Relaxed structures from a DFT study of the intrinsic stacking fault on (111) in a random diamond-cubic Si0.5Ge0.5 alloy

They can include metastable forms and reference structures, such as a clean host or a free molecule. Learned potentials proposed many of the starting structures, and made any amorphous part.

The alloy (72 Ge and 72 Si atoms), relaxed in r2SCAN:
144
Lattice="11.7766 -6.7992 0 0 13.5985 0 0 -2.2664 19.2698" pbc="T T T"
Ge 9.799 -5.669 0.425
Ge 7.831 -2.278 0.378
Si 3.964 -2.237 0.402
Ge 5.859 1.11 0.382
Si 9.829 1.127 0.391
Si 1.979 1.157 0.401
Si 0.026 4.534 0.38
Si 3.889 4.526 0.404
Ge 7.865 4.547 0.383
Ge 11.753 4.533 0.411
Ge 1.949 7.905 0.385
Si 5.914 7.955 0.414
Si 9.842 -5.689 2.833
Ge 7.845 -2.269 2.827
Ge 11.752 -2.303 2.789
Si 3.959 -2.232 2.771
Ge 5.894 1.108 2.829
Ge 9.784 1.109 2.792
Si 1.93 1.151 2.767
Ge 7.855 4.545 2.827
Si 3.945 4.554 2.764
Si 11.75 4.572 2.806
Ge 1.968 7.941 2.815
Si 5.915 7.914 2.775
Ge 7.869 -4.584 3.643
Si 11.773 -4.57 3.607
Si 5.875 -1.158 3.63
Si 9.81 -1.152 3.627
Ge 1.967 -1.123 3.578
Ge 3.885 2.293 3.56
Si 7.846 2.266 3.593
Ge 11.755 2.311 3.594
Ge 1.984 5.637 3.623
Si 5.867 5.687 3.559
Si 9.829 5.682 3.601
Ge 3.98 9.097 3.567
Si 11.77 -4.533 5.987
Si 5.893 -1.186 5.987
Si 9.812 -1.199 5.99
Si 1.936 -1.109 5.989
Ge 3.877 2.288 5.997
Ge 7.881 2.256 5.983
Ge 11.749 2.276 6.027
Si 1.959 5.625 6.017
Ge 5.91 5.713 5.969
Ge 9.821 5.691 6.005
Ge 3.961 9.095 6.014
Si 7.869 -4.534 6.054
Si 5.936 -3.399 6.82
Si 9.827 -3.424 6.798
Ge 7.855 -0.055 6.807
Ge 11.765 -0.051 6.79
Si 0.023 0.031 6.761
Ge 3.931 -0.032 6.759
Si 1.91 3.405 6.794
Ge 5.89 3.414 6.787
Si 9.805 3.421 6.811
Ge 3.892 6.791 6.839
Si 7.861 6.836 6.826
Ge 1.96 10.243 6.831
Ge 11.773 -6.805 9.156
Si 5.915 -3.436 9.178
Si 9.837 -3.389 9.176
Ge 3.949 -0.02 9.193
Si 7.87 -0.012 9.215
Ge 5.88 3.45 9.225
Ge 9.772 3.394 9.205
Ge 1.951 3.452 9.199
Ge 0 6.795 9.241
Si 3.925 6.823 9.244
Si 7.821 6.802 9.192
Si 1.972 10.159 9.228
Ge 9.785 -5.652 10.011
Ge 3.949 -2.323 10
Ge 7.861 -2.284 10.012
Si 11.741 -2.28 10.027
Ge 1.97 1.139 10.007
Si 9.783 1.118 9.981
Si 3.915 4.588 10.003
Si 7.84 4.585 10
Si 1.984 7.937 10.027
Si 5.891 7.933 9.963
Ge 0.024 11.307 10.034
Ge 5.923 1.133 10.052
Si 9.849 -5.655 12.443
Si 7.854 -2.307 12.442
Si 11.735 -2.298 12.402
Ge 9.799 1.122 12.391
Ge 3.933 4.528 12.417
Ge 7.832 4.54 12.414
Si 1.961 7.974 12.412
Ge 5.903 7.986 12.387
Ge 3.943 -2.264 12.46
Ge 1.957 1.085 12.458
Si 5.859 1.127 12.476
Si 0.03 11.36 12.453
Si 5.914 -3.381 13.245
Si 9.81 -3.411 13.203
Ge 1.919 3.393 13.231
Si 5.89 3.372 13.236
Ge 9.847 3.415 13.226
Ge 0.024 6.772 13.191
Ge 3.919 6.842 13.248
Si 1.95 10.208 13.218
Si 11.758 -6.812 13.259
Si 3.934 0.002 13.275
Ge 7.822 -0.036 13.254
Ge 7.876 6.838 13.268
Ge 9.779 -3.43 15.624
Si 5.903 3.397 15.61
Ge 1.966 10.248 15.635
Si 11.766 -6.795 15.652
Ge 5.876 -3.395 15.673
Si 3.892 -0.017 15.66
Si 7.836 -0.032 15.668
Ge 1.967 3.352 15.687
Ge 9.829 3.424 15.684
Ge 0.018 6.784 15.654
Si 3.978 6.823 15.664
Si 7.844 6.835 15.69
Si 9.812 -5.698 16.437
Si 7.845 -2.257 16.435
Ge 5.866 1.131 16.427
Ge 3.969 4.543 16.435
Si 0.006 11.376 16.448
Ge 11.76 -2.299 16.506
Si 3.919 -2.233 16.479
Si 1.952 1.08 16.48
Ge 9.789 1.109 16.487
Ge 7.817 4.566 16.476
Ge 2.013 7.944 16.463
Si 5.899 7.927 16.486
Ge 9.845 -5.654 18.836
Ge 7.873 -2.251 18.825
Ge 0.025 11.36 18.843
Si 3.89 -2.274 18.852
Si 11.75 -2.29 18.899
Si 1.963 1.129 18.863
Ge 5.847 1.15 18.871
Si 9.816 1.096 18.883
Ge 3.97 4.516 18.881
Si 7.829 4.559 18.879
Si 5.864 7.919 18.858
Ge 1.999 7.95 18.901

The alloy (72 Ge and 72 Si atoms), relaxed in r2SCAN:
144
Lattice="11.7766 -6.7992 0 0 13.5985 0 1.9628 1.1332 19.27" pbc="T T T"
Ge 7.83 -2.278 0.378
Si 11.802 -2.27 0.379
Si 3.963 -2.238 0.405
Ge 5.861 1.109 0.379
Si 9.827 1.122 0.386
Si 1.976 1.154 0.4
Si 3.889 4.522 0.404
Ge 7.861 4.546 0.384
Ge 11.753 4.532 0.409
Ge 1.947 7.905 0.383
Ge 9.798 7.928 0.425
Si 5.912 7.954 0.42
Ge 7.844 -2.269 2.827
Ge 11.753 -2.306 2.788
Si 1.929 1.149 2.768
Ge 5.895 1.107 2.826
Ge 9.783 1.106 2.788
Ge 7.853 4.545 2.827
Si 3.945 4.552 2.763
Si 11.75 4.572 2.805
Ge 1.967 7.943 2.814
Si 5.915 7.914 2.78
Si 9.842 7.908 2.833
Si 3.959 11.366 2.774
Si 11.772 -4.572 3.608
Si 5.876 -1.157 3.632
Si 9.811 -1.153 3.623
Ge 3.887 2.293 3.558
Si 7.847 2.267 3.589
Ge 11.754 2.312 3.593
Ge 1.985 5.64 3.619
Si 5.866 5.688 3.559
Si 9.83 5.682 3.602
Ge 7.872 9.016 3.647
Ge 3.981 9.098 3.571
Ge 1.967 12.477 3.583
Si 11.77 -4.532 5.987
Si 5.895 -1.183 5.99
Si 9.814 -1.199 5.983
Ge 3.879 2.29 5.995
Ge 7.881 2.258 5.977
Ge 11.748 2.277 6.028
Si 1.96 5.631 6.012
Ge 5.91 5.715 5.966
Ge 9.824 5.692 6.008
Ge 3.963 9.096 6.02
Si 1.937 12.492 5.996
Si 7.874 9.067 6.06
Si 9.831 -3.42 6.803
Ge 7.859 -0.053 6.798
Ge 11.762 -0.052 6.786
Ge 3.932 -0.03 6.763
Si 1.91 3.41 6.782
Ge 5.891 3.416 6.783
Si 9.801 3.42 6.812
Ge 3.894 6.789 6.842
Si 7.861 6.834 6.825
Si 11.8 6.833 6.773
Ge 1.96 10.241 6.833
Si 5.94 10.2 6.827
Si 9.843 -3.381 9.184
Ge 3.951 -0.014 9.197
Si 7.877 -0.008 9.202
Ge 11.772 -0.011 9.235
Ge 9.763 3.387 9.206
Ge 1.95 3.458 9.181
Ge 5.882 3.451 9.222
Si 3.924 6.815 9.25
Si 7.817 6.798 9.189
Ge 11.771 6.799 9.173
Si 1.97 10.154 9.229
Si 5.919 10.162 9.187
Ge 7.867 -2.272 10.009
Si 11.752 -2.28 10.042
Ge 5.937 1.137 10.04
Si 9.785 1.113 9.991
Ge 1.973 1.158 10.005
Ge 11.791 4.5 10.024
Si 3.912 4.575 10.002
Si 7.837 4.583 10.012
Si 1.977 7.925 10.018
Si 5.89 7.928 9.968
Ge 9.771 7.954 10.006
Ge 3.947 11.276 9.993
Si 11.794 -2.275 12.427
Si 7.869 -2.229 12.435
Ge 9.803 1.086 12.409
Ge 3.912 4.488 12.418
Ge 7.818 4.549 12.434
Si 11.767 4.53 12.434
Si 1.932 7.913 12.399
Ge 5.92 7.936 12.396
Si 9.786 7.94 12.434
Ge 3.937 11.365 12.448
Si 5.909 1.132 12.463
Ge 1.981 1.164 12.457
Si 3.959 0.041 13.227
Si 7.827 -0.014 13.24
Si 11.793 -0.035 13.184
Ge 9.827 3.394 13.248
Ge 3.905 6.801 13.221
Si 7.873 6.817 13.239
Ge 11.748 6.791 13.226
Ge 1.937 10.178 13.222
Ge 9.815 -3.383 13.259
Si 1.935 3.421 13.265
Si 5.875 3.365 13.26
Ge 5.939 10.227 13.264
Ge 11.744 -0.034 15.609
Ge 3.938 0.056 15.641
Si 5.85 3.381 15.65
Si 7.868 6.803 15.613
Si 9.806 -3.368 15.687
Ge 7.83 0.001 15.671
Si 1.952 3.414 15.654
Si 9.8 3.371 15.662
Ge 3.936 6.752 15.68
Ge 11.784 6.821 15.687
Ge 1.973 10.181 15.676
Si 5.951 10.213 15.676
Si 11.772 -2.297 16.434
Si 9.807 1.141 16.417
Si 1.967 1.18 16.437
Ge 7.826 4.532 16.415
Ge 5.934 7.938 16.445
Si 7.866 -2.273 16.494
Si 5.884 1.171 16.489
Si 3.917 4.482 16.478
Ge 11.747 4.51 16.501
Ge 1.947 7.892 16.505
Ge 9.779 7.967 16.487
Ge 3.98 11.344 16.457
Ge 11.805 -2.255 18.834
Ge 9.836 1.146 18.812
Ge 1.985 1.161 18.835
Si 7.828 -2.28 18.864
Si 5.854 1.127 18.859
Si 3.927 4.528 18.862
Ge 7.808 4.548 18.863
Si 11.775 4.495 18.892
Si 1.937 7.903 18.897
Ge 5.933 7.913 18.888
Si 9.79 7.959 18.887
Ge 3.963 11.35 18.896

The alloy (72 Ge and 72 Si atoms), relaxed in r2SCAN:
144
Lattice="11.7766 -6.7992 0 0 13.5985 0 -1.9628 1.1332 19.27" pbc="T T T"
Ge 7.832 -2.28 0.374
Si 3.966 -2.237 0.402
Ge 5.859 1.109 0.379
Si 9.833 1.124 0.385
Si 1.98 1.155 0.403
Si 0.028 4.532 0.381
Si 3.891 4.522 0.407
Ge 7.864 4.544 0.384
Ge 1.95 7.905 0.384
Ge 9.799 7.926 0.428
Si 5.914 7.953 0.416
Ge -0.023 11.331 0.411
Ge 7.846 -2.269 2.824
Si 3.96 -2.232 2.771
Si 1.93 1.149 2.769
Ge 5.894 1.108 2.826
Ge 9.786 1.108 2.788
Ge -0.023 4.495 2.789
Ge 7.854 4.544 2.828
Si 3.947 4.553 2.765
Ge 1.968 7.942 2.814
Si 5.915 7.913 2.777
Si 9.842 7.908 2.834
Si -0.028 11.37 2.807
Si 5.875 -1.157 3.629
Si 9.811 -1.151 3.623
Ge 1.966 -1.123 3.58
Si -0.004 2.229 3.606
Ge 3.885 2.293 3.56
Si 7.845 2.266 3.592
Ge 1.984 5.64 3.621
Si 5.867 5.688 3.561
Si 9.828 5.683 3.604
Ge 7.869 9.017 3.644
Ge -0.022 9.111 3.594
Ge 3.98 9.098 3.569
Si 5.892 -1.184 5.988
Si 9.813 -1.196 5.984
Si 1.934 -1.109 5.992
Si -0.008 2.268 5.985
Ge 3.876 2.29 5.995
Ge 7.878 2.258 5.984
Si 1.958 5.629 6.013
Ge 5.909 5.715 5.97
Ge 9.821 5.693 6.009
Ge -0.029 9.074 6.028
Ge 3.961 9.096 6.018
Si 7.87 -4.529 6.054
Si 5.938 -3.397 6.826
Si 9.829 -3.42 6.793
Ge 7.857 -0.056 6.801
Si 0.024 0.033 6.767
Ge 3.928 -0.031 6.757
Si 1.909 3.409 6.787
Ge 5.885 3.416 6.791
Si 9.804 3.421 6.809
Ge -0.012 6.746 6.793
Ge 3.891 6.79 6.838
Si 7.86 6.84 6.828
Ge 1.959 10.24 6.834
Si 9.842 -3.383 9.17
Ge -0.001 0 9.165
Ge 3.948 -0.018 9.19
Si 7.875 -0.016 9.206
Ge 9.774 3.389 9.201
Ge 1.949 3.456 9.187
Ge 5.873 3.451 9.232
Ge 0.002 6.787 9.247
Si 3.922 6.818 9.242
Si 7.819 6.806 9.194
Si 1.972 10.154 9.231
Si 5.919 10.163 9.188
Ge 9.782 -5.639 10.004
Ge 7.871 -2.284 10.017
Ge 5.929 1.128 10.037
Si 9.786 1.113 9.981
Ge 1.975 1.155 10.009
Si -0.031 4.513 10.039
Si 3.903 4.587 10.014
Si 7.841 4.583 9.988
Si 1.985 7.931 10.032
Si 5.883 7.93 9.967
Ge 0.024 11.306 10.032
Ge 3.947 11.277 9.993
Si 9.842 -5.628 12.434
Si 7.899 -2.269 12.449
Ge 3.939 -2.232 12.446
Ge 9.786 1.101 12.393
Si -0.016 4.478 12.422
Ge 3.864 4.542 12.437
Ge 7.85 4.543 12.395
Si 1.98 7.927 12.419
Ge 5.867 7.941 12.394
Si 0.008 11.37 12.448
Ge 1.964 1.143 12.464
Si 5.89 1.086 12.456
Si -0.02 0.011 13.212
Si 3.938 0.022 13.249
Si 7.831 -0.034 13.214
Ge 5.876 3.365 13.247
Ge 9.842 3.403 13.216
Ge 0.023 6.752 13.2
Si 3.907 6.82 13.232
Ge 7.88 6.832 13.229
Ge 5.929 -3.371 13.277
Si 9.828 -3.397 13.252
Si 1.905 3.403 13.267
Ge 1.949 10.196 13.258
Si 9.812 -3.392 15.649
Ge 7.814 -0.036 15.631
Ge -0.001 0.052 15.632
Si 3.939 6.804 15.608
Si 5.888 -3.37 15.696
Ge 3.908 0.007 15.676
Si 1.917 3.388 15.654
Si 5.872 3.373 15.662
Ge 9.829 3.387 15.669
Ge 0.014 6.742 15.667
Ge 7.866 6.83 15.687
Si 2.011 10.21 15.672
Si 9.82 -5.618 16.448
Si 7.853 -2.302 16.44
Si 5.88 1.146 16.433
Ge 3.898 4.534 16.414
Ge 2.005 7.936 16.446
Ge 9.804 1.093 16.493
Si 1.951 1.171 16.476
Si -0.011 4.482 16.488
Ge 7.822 4.514 16.49
Ge 5.854 7.963 16.484
Ge 0.051 11.346 16.466
Si 3.936 11.323 16.481
Ge 9.839 -5.638 18.844
Ge 7.885 -2.257 18.839
Ge 5.911 1.149 18.822
Si 1.926 1.127 18.85
Si 9.793 1.106 18.891
Si 0.001 4.529 18.869
Ge 3.883 4.548 18.863
Si 7.852 4.496 18.885
Ge 2.007 7.911 18.888
Si 5.865 7.955 18.885
Si 3.902 11.317 18.855
Ge 0.038 11.351 18.902

The alloy (72 Ge and 72 Si atoms), relaxed in r2SCAN:
144
Lattice="11.7766 -6.7992 0 0 13.5985 0 1.9628 1.1332 19.2696" pbc="T T T"
Ge 7.828 -2.281 0.39
Si 11.805 -2.266 0.377
Ge 5.856 1.105 0.399
Si 9.83 1.124 0.38
Si 1.975 1.156 0.395
Si 3.889 4.525 0.422
Ge 7.866 4.549 0.386
Ge 11.756 4.535 0.418
Ge 1.948 7.906 0.4
Ge 9.805 7.928 0.443
Si 5.913 7.951 0.411
Si 3.959 11.355 0.405
Ge 7.842 -2.271 2.837
Ge 11.754 -2.304 2.788
Ge 5.892 1.105 2.843
Ge 9.783 1.107 2.784
Si 1.928 1.151 2.765
Ge 7.854 4.546 2.831
Si 3.945 4.554 2.778
Si 11.751 4.573 2.813
Ge 1.968 7.942 2.828
Si 5.913 7.911 2.774
Si 9.846 7.908 2.846
Si 3.956 11.363 2.775
Si 11.774 -4.569 3.612
Si 5.87 -1.162 3.639
Si 9.811 -1.151 3.624
Ge 3.881 2.292 3.568
Si 7.848 2.266 3.592
Ge 11.751 2.312 3.597
Ge 1.981 5.638 3.631
Si 5.867 5.689 3.566
Si 9.829 5.681 3.612
Ge 7.866 9.012 3.648
Ge 3.982 9.095 3.574
Ge 1.966 12.478 3.583
Si 11.772 -4.529 5.99
Si 5.889 -1.187 5.998
Si 9.813 -1.196 5.986
Ge 3.874 2.288 6.005
Ge 7.883 2.258 5.981
Ge 11.746 2.275 6.033
Si 1.957 5.628 6.023
Ge 5.912 5.714 5.974
Ge 9.823 5.691 6.017
Ge 3.964 9.093 6.022
Si 1.936 12.493 5.995
Si 7.869 9.065 6.06
Si 9.828 -3.419 6.794
Ge 7.856 -0.053 6.801
Ge 11.763 -0.051 6.799
Ge 3.928 -0.032 6.771
Si 1.909 3.41 6.801
Ge 5.892 3.413 6.785
Si 9.804 3.42 6.821
Ge 3.895 6.788 6.844
Si 7.863 6.837 6.836
Si 11.803 6.835 6.772
Ge 1.961 10.241 6.83
Si 5.938 10.197 6.834
Si 9.838 -3.379 9.171
Ge 3.946 -0.018 9.205
Si 7.87 -0.009 9.207
Ge 5.885 3.448 9.224
Ge 9.773 3.39 9.217
Ge 1.949 3.459 9.203
Si 3.928 6.813 9.25
Si 7.825 6.802 9.204
Ge 11.778 6.805 9.17
Si 1.975 10.155 9.226
Si 5.916 10.158 9.196
Ge 11.774 -0.009 9.252
Ge 7.862 -2.275 10.005
Si 11.738 -2.28 10.04
Ge 5.926 1.134 10.04
Si 9.781 1.113 9.99
Ge 1.974 1.157 10.019
Ge 11.805 4.509 10.02
Si 3.92 4.576 10.002
Si 7.841 4.581 10.008
Si 1.986 7.929 10.017
Si 5.889 7.922 9.978
Ge 9.785 7.964 10.005
Ge 3.946 11.273 10.002
Si 11.728 -2.296 12.405
Si 7.855 -2.239 12.414
Si 5.862 1.112 12.443
Ge 9.796 1.091 12.386
Ge 3.941 4.501 12.399
Ge 7.832 4.553 12.406
Si 11.81 4.558 12.413
Si 1.964 7.928 12.377
Ge 5.9 7.911 12.391
Si 9.849 7.978 12.415
Ge 3.94 11.356 12.444
Ge 1.958 1.152 12.461
Si 11.761 -4.507 13.237
Si 9.805 -1.173 13.199
Si 5.926 -1.117 13.206
Ge 11.793 2.278 13.17
Ge 1.922 5.659 13.181
Si 5.873 5.663 13.234
Ge 9.85 5.706 13.192
Ge 3.903 9.043 13.245
Ge 7.881 9.097 13.232
Si 1.951 12.47 13.208
Si 3.951 2.244 13.256
Ge 7.814 2.243 13.25
Si 11.802 -4.506 15.623
Ge 9.812 -1.16 15.629
Ge 5.935 -1.112 15.628
Ge 11.745 2.245 15.627
Si 3.951 2.275 15.647
Ge 1.973 5.619 15.647
Si 5.848 5.645 15.61
Ge 9.796 5.691 15.649
Ge 1.963 12.51 15.619
Si 7.824 2.232 15.67
Si 3.922 9.049 15.658
Si 7.852 9.102 15.651
Si 11.783 -2.294 16.428
Si 9.773 1.121 16.41
Si 1.979 1.191 16.402
Ge 7.8 4.513 16.423
Ge 5.901 7.917 16.418
Ge 3.943 11.321 16.433
Si 7.852 -2.288 16.472
Si 5.876 1.148 16.47
Si 3.954 4.508 16.456
Ge 11.774 4.537 16.483
Ge 1.972 7.92 16.482
Ge 9.824 7.998 16.471
Ge 11.804 -2.259 18.843
Ge 9.828 1.143 18.82
Ge 1.983 1.16 18.825
Si 7.827 -2.281 18.86
Si 5.853 1.121 18.86
Si 3.935 4.535 18.859
Ge 7.805 4.545 18.883
Si 11.782 4.5 18.89
Si 1.944 7.909 18.895
Ge 5.924 7.909 18.883
Si 9.804 7.966 18.887
Ge 3.958 11.345 18.892

The alloy (72 Ge and 72 Si atoms), relaxed in r2SCAN:
144
Lattice="11.7766 -6.7992 0 0 13.5985 0 -1.9628 1.1332 19.269" pbc="T T T"
Ge 7.828 -2.28 0.385
Si 3.964 -2.238 0.404
Ge 5.858 1.106 0.396
Si 9.828 1.126 0.378
Si 1.98 1.155 0.402
Si 0.024 4.536 0.384
Si 3.894 4.52 0.414
Ge 7.868 4.544 0.393
Ge 1.939 7.905 0.399
Si 5.918 7.95 0.411
Ge 9.8 7.926 0.441
Ge -0.029 11.331 0.42
Ge 7.844 -2.269 2.834
Si 3.96 -2.234 2.773
Si 1.932 1.149 2.77
Ge 5.894 1.106 2.841
Ge 9.784 1.11 2.783
Ge -0.023 4.499 2.793
Ge 7.857 4.544 2.835
Si 3.95 4.551 2.772
Ge 1.965 7.94 2.827
Si 5.919 7.911 2.774
Si 9.844 7.908 2.845
Si -0.029 11.37 2.815
Si 5.874 -1.161 3.64
Ge 1.967 -1.124 3.581
Si 9.811 -1.148 3.625
Si 0 2.23 3.61
Ge 3.886 2.292 3.569
Si 7.85 2.265 3.595
Ge 1.987 5.637 3.629
Si 5.871 5.688 3.566
Si 9.83 5.681 3.614
Ge 7.87 9.014 3.648
Ge -0.025 9.11 3.601
Ge 3.984 9.094 3.569
Si 5.891 -1.186 5.999
Si 9.813 -1.194 5.987
Si 1.936 -1.108 5.993
Si -0.004 2.27 5.99
Ge 3.877 2.289 6.005
Ge 7.884 2.257 5.985
Si 1.96 5.627 6.022
Ge 5.913 5.714 5.975
Ge 9.823 5.691 6.018
Ge -0.031 9.073 6.035
Ge 3.964 9.092 6.019
Si 7.87 -4.533 6.058
Si 5.937 -3.401 6.831
Si 9.827 -3.418 6.792
Ge 7.855 -0.053 6.806
Si 0.025 0.035 6.77
Ge 3.926 -0.031 6.768
Si 1.91 3.41 6.801
Ge 5.891 3.414 6.79
Si 9.804 3.421 6.824
Ge -0.013 6.747 6.799
Ge 3.894 6.787 6.847
Si 7.862 6.839 6.835
Ge 1.96 10.241 6.829
Si 9.833 -3.38 9.167
Ge -0.002 0.004 9.167
Ge 3.943 -0.016 9.202
Si 7.869 -0.01 9.211
Ge 5.882 3.447 9.228
Ge 9.773 3.391 9.22
Ge 1.949 3.458 9.205
Si 7.823 6.805 9.201
Si 1.972 10.155 9.224
Si 5.914 10.158 9.193
Ge -0.003 6.79 9.253
Si 3.925 6.814 9.253
Ge 9.786 -5.633 10.004
Ge 7.861 -2.277 10.01
Ge 5.925 1.131 10.043
Si 9.782 1.113 9.99
Ge 1.969 1.155 10.016
Si -0.042 4.515 10.033
Si 3.92 4.578 10.014
Si 7.839 4.584 10.002
Si 1.985 7.932 10.021
Si 5.888 7.924 9.976
Ge 0.029 11.31 10.026
Ge 3.943 11.274 9.991
Si 9.853 -5.619 12.414
Ge 3.938 -2.243 12.429
Si 7.854 -2.244 12.422
Si 5.86 1.106 12.447
Ge 9.799 1.091 12.384
Si -0.052 4.498 12.394
Ge 3.941 4.504 12.416
Ge 7.833 4.558 12.397
Si 1.963 7.935 12.382
Ge 5.901 7.914 12.387
Si 0.038 11.359 12.423
Ge 1.951 1.147 12.457
Ge 7.883 -4.51 13.234
Si 9.81 -1.174 13.193
Si 1.961 -1.128 13.216
Si 5.917 -1.128 13.211
Si 3.94 2.234 13.248
Ge 7.817 2.25 13.233
Si -0.014 2.294 13.249
Ge 1.907 5.662 13.168
Si 5.884 5.671 13.241
Ge 9.849 5.708 13.189
Ge 0.013 9.08 13.18
Ge 3.909 9.051 13.244
Ge 5.9 -1.151 15.637
Ge 9.816 -1.19 15.618
Ge 2.006 -1.106 15.632
Si 3.924 2.23 15.633
Si 0.008 2.276 15.645
Si 7.804 2.254 15.644
Ge 1.925 5.638 15.627
Si 5.881 5.679 15.62
Ge 9.802 5.723 15.646
Ge -0.014 9.07 15.64
Si 7.878 -4.52 15.656
Si 3.941 9.09 15.657
Si 9.826 -5.607 16.428
Si 7.856 -2.302 16.43
Si 5.874 1.136 16.407
Si 1.961 1.166 16.449
Ge 3.943 4.507 16.409
Ge 9.761 1.118 16.463
Si -0.005 4.495 16.48
Ge 7.818 4.523 16.452
Ge 1.994 7.938 16.451
Ge 5.905 7.943 16.455
Si 3.935 11.313 16.464
Ge 0.008 11.366 16.461
Ge 9.837 -5.639 18.844
Ge 7.88 -2.259 18.844
Si 1.93 1.127 18.846
Ge 5.903 1.146 18.818
Si 9.788 1.108 18.882
Si 0.001 4.534 18.874
Ge 3.89 4.542 18.871
Si 7.849 4.5 18.871
Ge 1.999 7.913 18.903
Si 5.877 7.952 18.878
Ge 0.032 11.35 18.911
Si 3.902 11.316 18.854

The alloy (72 Ge and 72 Si atoms), relaxed in r2SCAN:
144
Lattice="11.7766 -6.7992 0 0 13.5985 0 0 -2.2664 19.2694" pbc="T T T"
Ge 9.799 -5.667 0.432
Ge 7.828 -2.281 0.394
Si 3.965 -2.245 0.413
Ge 5.858 1.103 0.394
Si 9.829 1.124 0.38
Si 1.981 1.161 0.391
Si 0.028 4.54 0.389
Si 3.889 4.528 0.417
Ge 7.865 4.546 0.389
Ge 11.749 4.526 0.426
Ge 1.946 7.901 0.39
Si 5.913 7.95 0.409
Si 9.843 -5.686 2.839
Ge 7.843 -2.269 2.84
Ge 11.754 -2.3 2.796
Si 3.96 -2.235 2.78
Ge 5.894 1.106 2.84
Ge 9.784 1.109 2.784
Si 1.932 1.155 2.761
Ge 7.856 4.546 2.833
Si 3.945 4.556 2.775
Si 11.748 4.57 2.818
Ge 1.967 7.94 2.821
Si 5.914 7.912 2.772
Ge 7.867 -4.584 3.648
Si 11.775 -4.567 3.609
Si 5.873 -1.158 3.643
Ge 1.967 -1.118 3.578
Si 9.81 -1.147 3.629
Ge 3.885 2.295 3.567
Si 7.848 2.267 3.594
Ge 11.753 2.31 3.6
Ge 1.984 5.641 3.634
Si 5.869 5.69 3.564
Si 9.829 5.685 3.609
Ge 3.982 9.094 3.572
Si 11.772 -4.529 5.989
Si 5.891 -1.185 6
Si 9.813 -1.194 5.991
Si 1.936 -1.105 5.991
Ge 3.876 2.29 6.004
Ge 7.883 2.257 5.984
Ge 11.746 2.273 6.034
Si 1.958 5.629 6.026
Ge 5.912 5.715 5.974
Ge 9.822 5.693 6.013
Ge 3.963 9.092 6.019
Si 7.869 -4.533 6.059
Si 5.936 -3.402 6.83
Si 9.828 -3.42 6.794
Ge 7.856 -0.054 6.809
Ge 11.763 -0.053 6.805
Si 0.025 0.035 6.767
Ge 3.928 -0.031 6.77
Si 1.91 3.409 6.802
Ge 5.891 3.413 6.789
Si 9.804 3.421 6.819
Ge 3.894 6.787 6.846
Si 7.862 6.837 6.833
Ge 1.96 10.241 6.825
Ge 11.774 -6.797 9.163
Si 5.913 -3.442 9.191
Si 9.836 -3.382 9.171
Ge 3.946 -0.019 9.205
Si 7.87 -0.013 9.215
Ge 5.883 3.445 9.229
Ge 9.774 3.391 9.215
Ge 1.951 3.455 9.207
Si 7.823 6.802 9.199
Si 1.972 10.154 9.22
Ge 11.775 -0.011 9.259
Si 3.926 6.812 9.252
Ge 9.783 -5.636 10.004
Ge 3.941 -2.328 9.993
Ge 7.859 -2.282 10.01
Si 11.738 -2.286 10.04
Ge 1.969 1.15 10.013
Ge 5.927 1.131 10.049
Si 9.782 1.116 9.99
Si 3.922 4.579 10.012
Si 7.841 4.583 10.002
Si 1.987 7.934 10.023
Si 5.888 7.923 9.97
Ge 0.03 11.31 10.019
Si 9.849 -5.624 12.415
Si 11.727 -2.302 12.404
Ge 3.935 -2.246 12.431
Si 7.849 -2.249 12.422
Ge 9.799 1.098 12.385
Ge 3.943 4.508 12.413
Ge 7.835 4.559 12.398
Si 1.968 7.938 12.385
Ge 5.902 7.915 12.379
Si 0.04 11.359 12.414
Ge 1.95 1.141 12.452
Si 5.861 1.108 12.455
Ge 7.879 -4.516 13.243
Si 11.761 -4.516 13.242
Si 9.804 -1.17 13.178
Si 1.958 -1.133 13.223
Si 5.913 -1.131 13.207
Si 3.935 2.238 13.237
Ge 7.818 2.255 13.245
Ge 1.912 5.666 13.174
Si 5.886 5.677 13.236
Ge 9.854 5.702 13.19
Ge 0.016 9.084 13.178
Ge 3.916 9.048 13.252
Ge 5.884 -1.182 15.627
Ge 9.777 -1.167 15.594
Ge 1.98 -1.13 15.646
Si -0.001 2.233 15.631
Si 3.894 2.251 15.614
Ge 11.775 2.308 15.64
Ge 1.954 5.666 15.634
Si 5.895 5.711 15.615
Si 7.854 -4.553 15.672
Si 7.826 2.284 15.658
Ge 9.839 5.7 15.65
Si 3.974 9.072 15.671
Si 9.822 -5.632 16.429
Si 7.842 -2.317 16.416
Ge 5.863 1.14 16.429
Ge 3.967 4.518 16.41
Si 0.009 11.361 16.445
Si 3.925 -2.302 16.468
Ge 11.76 -2.313 16.469
Ge 9.778 1.135 16.461
Si 1.96 1.156 16.453
Ge 7.828 4.552 16.458
Si 5.901 7.932 16.457
Ge 2.001 7.964 16.459
Ge 9.846 -5.646 18.845
Ge 7.869 -2.258 18.823
Si 3.894 -2.284 18.858
Si 11.752 -2.292 18.885
Si 1.965 1.146 18.858
Ge 5.843 1.145 18.885
Si 9.813 1.097 18.877
Ge 3.965 4.512 18.875
Si 7.833 4.559 18.879
Ge 1.996 7.948 18.911
Si 5.867 7.916 18.853
Ge 0.022 11.352 18.852
